Relaxed structures: P42/mnm RuO2(110) on Immm Rb2PtS2(011)

6 cells of RuO2(110) on 5 of Rb2PtS2(011), with [1-1-3] along [51-1]; the film is strained by −2.4% and −3.5% in the plane and +1.3% along its normal. The learned potential PET-MAD placed the film on the substrate, for up to three pairs of terminations. DFT then relaxed up to 6 Å on each side of the interface, with the rest of the substrate held and the rest of the film rigid, and the same atoms of each slab alone.

The interface (96 O, 20 Pt, 40 Rb, 48 Ru and 40 S atoms), relaxed in r2SCAN+rVV10:
244
Lattice="-9.1037 -6.0955 0 9.1037 -6.0955 0 0 0 50.4" pbc="T T F"
Rb -0.003 -10.524 7.461
Rb -5.465 -4.429 7.461
Rb -1.823 -4.429 7.461
Rb 1.818 -4.429 7.461
Rb 5.46 -4.429 7.461
S -5.467 -7.806 7.966
S -1.826 -7.806 7.966
S 1.816 -7.806 7.966
S 5.457 -7.806 7.966
S -0.005 -1.711 7.966
Pt -7.289 -6.911 9.198
Pt -3.648 -6.911 9.198
Pt -0.006 -6.911 9.198
Pt 3.635 -6.911 9.198
Pt 7.277 -6.911 9.198
S -0.006 -12.067 10.406
S -5.468 -5.971 10.406
S -1.827 -5.971 10.406
S 1.815 -5.971 10.406
S 5.456 -5.971 10.406
Rb -1.824 -9.305 11.024
Rb 1.817 -9.305 11.024
Rb -3.645 -3.21 11.024
Rb -0.004 -3.21 11.024
Rb 3.638 -3.21 11.024
Rb -7.283 -6.228 13.227
Rb -3.642 -6.228 13.227
Rb 0 -6.228 13.227
Rb 3.642 -6.228 13.227
Rb 7.283 -6.228 13.227
S -3.641 -9.562 13.799
S 0 -9.562 13.799
S 3.642 -9.562 13.799
S -1.821 -3.466 13.799
S 1.821 -3.466 13.799
Pt -1.821 -8.652 15.025
Pt 1.821 -8.652 15.025
Pt -3.642 -2.557 15.025
Pt 0 -2.557 15.025
Pt 3.642 -2.557 15.025
S -3.642 -7.743 16.251
S 0 -7.743 16.251
S 3.642 -7.743 16.251
S -1.821 -1.647 16.251
S 1.821 -1.647 16.251
Rb 0 -11.077 16.823
Rb -5.462 -4.981 16.823
Rb -1.821 -4.981 16.823
Rb 1.821 -4.981 16.823
Rb 5.462 -4.981 16.823
Rb -5.462 -7.997 19.06
Rb -1.821 -7.997 19.06
Rb 1.821 -7.997 19.06
Rb 5.462 -7.997 19.06
Rb 0 -1.902 19.06
S -7.283 -5.236 19.632
S -3.642 -5.236 19.632
S 0 -5.236 19.632
S 3.641 -5.236 19.632
S 7.283 -5.236 19.632
Pt 0 -10.422 20.858
Pt -5.462 -4.326 20.858
Pt -1.821 -4.326 20.858
Pt 1.821 -4.326 20.858
Pt 5.462 -4.326 20.858
S -1.821 -9.512 22.084
S 1.821 -9.512 22.084
S -3.642 -3.417 22.084
S 0 -3.417 22.084
S 3.642 -3.417 22.084
Rb -7.283 -6.75 22.656
Rb -3.642 -6.751 22.656
Rb 0 -6.751 22.656
Rb 3.642 -6.75 22.656
Rb 7.283 -6.75 22.656
Rb -3.653 -9.74 24.901
Rb 0.003 -9.743 24.901
Rb 3.639 -9.745 24.916
Rb -1.835 -3.657 24.904
Rb 1.806 -3.652 24.906
S -5.479 -6.992 25.415
S -1.83 -6.989 25.403
S 1.817 -6.986 25.439
S -0.019 -0.881 25.434
S 5.452 -6.971 25.453
Pt -7.291 -6.106 26.658
Pt -3.655 -6.131 26.651
Pt -0.017 -6.114 26.657
Pt 3.626 -6.085 26.674
Pt 7.272 -6.072 26.67
S 0.015 -11.328 27.898
S -5.458 -5.264 27.896
S -1.849 -5.282 27.895
S 1.779 -5.241 27.903
S 5.444 -5.203 27.902
Rb -1.744 -8.632 28.4
Rb -0.225 -2.505 28.472
Rb 3.465 -2.503 28.478
Rb 1.977 -8.582 28.551
Rb -3.608 -2.485 28.553
O 3.937 -8.137 30.64
O 0.972 -2.02 30.684
O -2.121 -8.098 30.887
O -2.098 -2.082 30.877
O 0.964 -8.158 30.96
O -5.185 -8.144 30.997
O -0.602 -10.091 31.987
O 2.455 -10.096 31.967
Ru 2.563 -8.204 32.01
Ru 5.409 -8.209 32.005
O -3.635 -4.006 31.967
O -0.576 -4.006 31.975
O 2.432 -3.998 31.984
O 5.484 -3.994 31.994
Ru -0.525 -2.112 32.018
Ru 2.331 -2.107 32.037
Ru -3.626 -8.204 32.086
Ru -0.587 -8.206 32.078
Ru 0.923 -11.255 32.214
O -6.678 -6.331 32.186
O -3.625 -6.331 32.194
O -0.588 -6.335 32.19
O 2.461 -6.335 32.17
O 5.472 -6.335 32.161
O 8.516 -6.333 32.167
Ru -5.149 -5.172 32.227
Ru -2.107 -5.166 32.197
Ru 0.935 -5.175 32.228
Ru 3.962 -5.161 32.222
Ru 6.992 -5.173 32.216
O -5.171 -8.236 33.339
O 0.963 -8.236 33.321
O -2.112 -2.141 33.276
O -2.107 -8.232 33.37
O 3.968 -8.234 33.398
O 0.918 -2.136 33.408
O 0.927 -11.156 34.083
O -5.145 -5.072 34.09
O -2.109 -5.064 34.075
O 0.929 -5.074 34.092
O 3.959 -5.063 34.088
O 6.995 -5.072 34.086
Ru -2.109 -2.048 35.249
Ru -0.591 -11.18 35.337
O -3.63 -9.315 35.325
O -0.585 -9.315 35.32
O 2.447 -9.322 35.343
Ru -5.153 -8.143 35.281
Ru -2.107 -8.141 35.303
Ru 0.937 -8.143 35.272
Ru 3.965 -8.142 35.318
O -6.664 -6.956 35.288
O -3.632 -6.962 35.269
O -0.583 -6.963 35.265
O 2.446 -6.956 35.284
O 5.487 -6.957 35.27
Ru -6.662 -5.087 35.34
Ru -3.625 -5.09 35.335
Ru -0.593 -5.09 35.335
Ru 2.444 -5.087 35.342
Ru 5.477 -5.085 35.338
O -3.617 -3.227 35.327
O -0.601 -3.226 35.327
O 2.439 -3.226 35.346
Ru 0.92 -2.046 35.323
O -0.602 -0.861 35.271
O 0.926 -11.188 36.579
O -5.144 -5.093 36.579
O -2.109 -5.093 36.579
O 0.926 -5.093 36.579
O 3.96 -5.093 36.579
O 6.995 -5.093 36.579
O -5.143 -8.144 37.256
O -2.109 -8.144 37.256
O 0.926 -8.144 37.256
O 3.961 -8.144 37.256
O -2.109 -2.048 37.256
O 0.926 -2.048 37.256
Ru 0.928 -11.189 38.545
O -0.589 -10.014 38.526
O 2.445 -10.014 38.526
Ru -3.627 -8.143 38.498
Ru -0.592 -8.143 38.498
Ru 2.442 -8.143 38.498
Ru 5.477 -8.143 38.498
O -6.658 -6.271 38.521
O -3.623 -6.271 38.521
O -0.589 -6.271 38.521
O 2.446 -6.271 38.521
O 5.48 -6.271 38.521
O 8.515 -6.271 38.521
Ru -5.141 -5.094 38.545
Ru -2.107 -5.094 38.545
Ru 0.928 -5.094 38.545
Ru 3.962 -5.094 38.545
Ru 6.997 -5.094 38.545
O -3.624 -3.918 38.526
O -0.589 -3.918 38.526
O 2.445 -3.918 38.526
O 5.48 -3.918 38.526
Ru -0.592 -2.047 38.498
Ru 2.442 -2.047 38.498
O -5.144 -8.141 39.736
O -2.109 -8.141 39.736
O 0.926 -8.141 39.736
O 3.96 -8.141 39.736
O -2.109 -2.045 39.736
O 0.926 -2.045 39.736
O 0.927 -11.197 40.495
O -5.143 -5.101 40.495
O -2.108 -5.101 40.495
O 0.927 -5.101 40.495
O 3.961 -5.101 40.495
O 6.996 -5.101 40.495
Ru -5.143 -8.146 41.614
Ru -2.108 -8.146 41.614
Ru 0.926 -8.146 41.614
Ru 3.961 -8.146 41.614
Ru -2.108 -2.05 41.614
Ru 0.926 -2.05 41.614
Ru -0.595 -11.194 41.809
O -3.627 -9.316 41.759
O -0.592 -9.316 41.759
O 2.443 -9.316 41.759
O -6.66 -6.976 41.771
O -3.626 -6.976 41.771
O -0.591 -6.976 41.771
O 2.443 -6.976 41.771
O 5.478 -6.976 41.771
Ru -6.664 -5.098 41.809
Ru -3.629 -5.098 41.809
Ru -0.595 -5.098 41.809
Ru 2.44 -5.098 41.809
Ru 5.475 -5.098 41.809
O -3.627 -3.221 41.759
O -0.592 -3.221 41.759
O 2.442 -3.221 41.759
O -0.591 -0.88 41.771
O 0.921 -11.188 42.949
O -5.148 -5.092 42.949
O -2.113 -5.092 42.949
O 0.921 -5.092 42.949
O 3.956 -5.092 42.949
O 6.991 -5.092 42.949

The strained slab of P42/mnm RuO2(110) alone (96 O and 48 Ru atoms), relaxed in r2SCAN+rVV10:
144
Lattice="-9.1037 -6.0955 0 9.1037 -6.0955 0 0 0 25.6" pbc="T T F"
O -5.16 -8.151 6.757
O -2.125 -8.151 6.757
O 0.909 -8.151 6.757
O 3.944 -8.151 6.757
O -2.125 -2.055 6.757
O 0.909 -2.055 6.757
Ru -3.643 -8.152 7.88
Ru -0.608 -8.152 7.88
Ru 2.427 -8.152 7.88
Ru 5.461 -8.152 7.88
Ru -0.608 -2.057 7.88
Ru 2.427 -2.057 7.88
O -0.607 -10.033 7.972
O 2.427 -10.033 7.972
O -6.677 -6.27 7.971
O -3.642 -6.27 7.971
O -0.607 -6.27 7.971
O 2.427 -6.27 7.971
O 5.462 -6.27 7.971
O 8.496 -6.27 7.971
O -3.642 -3.938 7.972
O -0.607 -3.938 7.972
O 2.427 -3.938 7.972
O 5.462 -3.938 7.972
Ru 0.91 -11.2 8.127
Ru -5.159 -5.104 8.127
Ru -2.124 -5.104 8.127
Ru 0.91 -5.104 8.127
Ru 3.945 -5.104 8.127
Ru 6.979 -5.104 8.127
O -5.16 -8.152 9.222
O -2.125 -8.152 9.222
O 0.909 -8.152 9.222
O 3.944 -8.152 9.222
O -2.125 -2.056 9.222
O 0.909 -2.056 9.222
O 0.91 -11.201 9.988
O -5.16 -5.105 9.988
O -2.125 -5.105 9.988
O 0.91 -5.105 9.988
O 3.944 -5.105 9.988
O 6.979 -5.105 9.988
Ru -0.608 -11.2 11.234
O -3.643 -9.331 11.182
O -0.608 -9.331 11.182
O 2.427 -9.331 11.182
Ru -5.16 -8.152 11.158
Ru -2.125 -8.152 11.158
Ru 0.909 -8.152 11.158
Ru 3.944 -8.152 11.158
O -6.677 -6.974 11.184
O -3.643 -6.974 11.184
O -0.608 -6.974 11.184
O 2.427 -6.974 11.184
O 5.461 -6.974 11.184
Ru -6.677 -5.105 11.234
Ru -3.642 -5.105 11.234
Ru -0.608 -5.105 11.234
Ru 2.427 -5.105 11.234
Ru 5.461 -5.105 11.234
O -3.643 -3.236 11.182
O -0.608 -3.236 11.182
O 2.427 -3.236 11.182
Ru -2.125 -2.057 11.158
Ru 0.909 -2.057 11.158
O -0.608 -0.878 11.184
O 0.909 -11.199 12.463
O -5.16 -5.104 12.463
O -2.125 -5.104 12.463
O 0.909 -5.104 12.463
O 3.944 -5.104 12.463
O 6.979 -5.104 12.463
O -5.16 -8.155 13.14
O -2.125 -8.155 13.14
O 0.91 -8.155 13.14
O 3.944 -8.155 13.14
O -2.125 -2.059 13.14
O 0.91 -2.059 13.14
Ru 0.911 -11.2 14.429
O -0.606 -10.024 14.409
O 2.429 -10.024 14.409
Ru -3.643 -8.153 14.382
Ru -0.609 -8.153 14.382
Ru 2.426 -8.153 14.382
Ru 5.461 -8.153 14.382
O -6.674 -6.282 14.405
O -3.64 -6.282 14.405
O -0.605 -6.282 14.405
O 2.429 -6.282 14.405
O 5.464 -6.282 14.405
O 8.499 -6.282 14.405
Ru -5.158 -5.105 14.429
Ru -2.123 -5.105 14.429
Ru 0.911 -5.105 14.429
Ru 3.946 -5.105 14.429
Ru 6.981 -5.105 14.429
O -3.64 -3.929 14.409
O -0.606 -3.929 14.409
O 2.429 -3.929 14.409
O 5.464 -3.929 14.409
Ru -0.609 -2.058 14.382
Ru 2.426 -2.058 14.382
O -5.16 -8.151 15.62
O -2.125 -8.151 15.62
O 0.909 -8.151 15.62
O 3.944 -8.151 15.62
O -2.125 -2.056 15.62
O 0.909 -2.056 15.62
O 0.91 -11.207 16.379
O -5.159 -5.112 16.379
O -2.124 -5.112 16.379
O 0.91 -5.112 16.379
O 3.945 -5.112 16.379
O 6.979 -5.112 16.379
Ru -5.159 -8.157 17.497
Ru -2.125 -8.157 17.497
Ru 0.91 -8.157 17.497
Ru 3.945 -8.157 17.497
Ru -2.125 -2.061 17.497
Ru 0.91 -2.061 17.497
O -3.643 -9.327 17.643
O -0.608 -9.327 17.643
O 2.426 -9.327 17.643
O -3.643 -3.232 17.643
O -0.608 -3.232 17.643
O 2.426 -3.232 17.643
Ru -0.611 -11.204 17.693
O -6.677 -6.987 17.655
O -3.642 -6.987 17.655
O -0.607 -6.987 17.655
O 2.427 -6.987 17.655
O 5.462 -6.987 17.655
Ru -6.68 -5.109 17.693
Ru -3.646 -5.109 17.693
Ru -0.611 -5.109 17.693
Ru 2.424 -5.109 17.693
Ru 5.458 -5.109 17.693
O -0.607 -0.891 17.655
O 0.905 -11.198 18.833
O -5.164 -5.103 18.833
O -2.13 -5.103 18.833
O 0.905 -5.103 18.833
O 3.94 -5.103 18.833
O 6.974 -5.103 18.833
